Relaxed crystal structures

CuC4NH3I (P-1), relaxed in r2SCAN:
{"group": "P-1", "cell": {"a": 4.273, "b": 7.887, "c": 9.024, "alpha": 112.98, "beta": 93.68, "gamma": 102.72}, "sites": [["Cu", "2i", 0.1776, 0.0823, 0.4265], ["C", "2i", 0.0148, 0.0088, 0.9251], ["C", "2i", 0.2656, 0.1577, 0.9246], ["C", "2i", 0.421, 0.256, 0.2119], ["C", "2i", 0.4656, 0.2821, 0.0688], ["N", "2i", 0.1934, 0.1147, 0.2168], ["H", "2i", 0.297, 0.1698, 0.8105], ["H", "2i", 0.3378, 0.6008, 0.9251], ["H", "2i", 0.4178, 0.648, 0.6742], ["I", "2i", 0.1984, 0.7348, 0.3954]]}

C2H4N4 (Cc), relaxed in r2SCAN:
{"group": "Cc", "cell": {"a": 4.563, "b": 12.984, "c": 7.282, "beta": 107.82}, "sites": [["C", "4a", 0, 0.092, 0], ["C", "4a", 0.0608, 0.202, 0.9756], ["H", "4a", 0.0871, 0.0453, 0.9043], ["H", "4a", 0.1118, 0.0681, 0.1486], ["H", "4a", 0.2541, 0.4225, 0.4685], ["H", "4a", 0.3663, 0.2198, 0.6742], ["N", "4a", 0.0733, 0.3695, 0.0105], ["N", "4a", 0.2084, 0.3455, 0.8848], ["N", "4a", 0.2047, 0.2421, 0.8594], ["N", "4a", 0.4791, 0.2193, 0.5684]]}

MgB2C2 (Pmmn), relaxed in r2SCAN:
{"group": "Pmmn", "origin": 2, "cell": {"a": 5.468, "b": 7.64, "c": 4.738}, "sites": [["Mg", "4e", 0.25, 0.0262, 0.213], ["B", "2a", 0.25, 0.25, 0.5447], ["B", "2b", 0.25, 0.75, 0.4756], ["B", "4f", 0.5034, 0.25, 0.0311], ["C", "2a", 0.25, 0.25, 0.8727], ["C", "2b", 0.25, 0.75, 0.1398], ["C", "4f", 0.0012, 0.25, 0.3668]]}
